Relaxed structures from a DFT study of gaseous ReO(OH); name: hydroxooxorhenium

They can include metastable forms and fragments. An ion may have rearranged or come apart. Learned potentials proposed many of the starting structures.

The neutral form of ReO(OH) (1 H, 2 O and 1 Re atoms, triplet), relaxed in ωB97X-D3(BJ):
4
pbc="F F F"
Re -0.29 -0.254 -0.771
O -0.603 0.94 -1.898
O 0.292 -0.583 0.949
H 0.6 -0.103 1.719

The cation of ReO(OH) (1 H, 2 O and 1 Re atoms, charge +1, quartet), relaxed in ωB97X-D3(BJ):
4
pbc="F F F"
Re -0.331 -0.285 -0.76
O -0.528 0.892 -1.9
O 0.246 -0.522 0.939
H 0.613 -0.084 1.721

The anion of ReO(OH) (1 H, 2 O and 1 Re atoms, charge -1, doublet), relaxed in ωB97X-D3(BJ):
4
pbc="F F F"
Re -0.516 0.37 0.435
O -1.417 0.22 1.872
O 0.677 0.067 -1.041
H 1.257 -0.657 -1.267
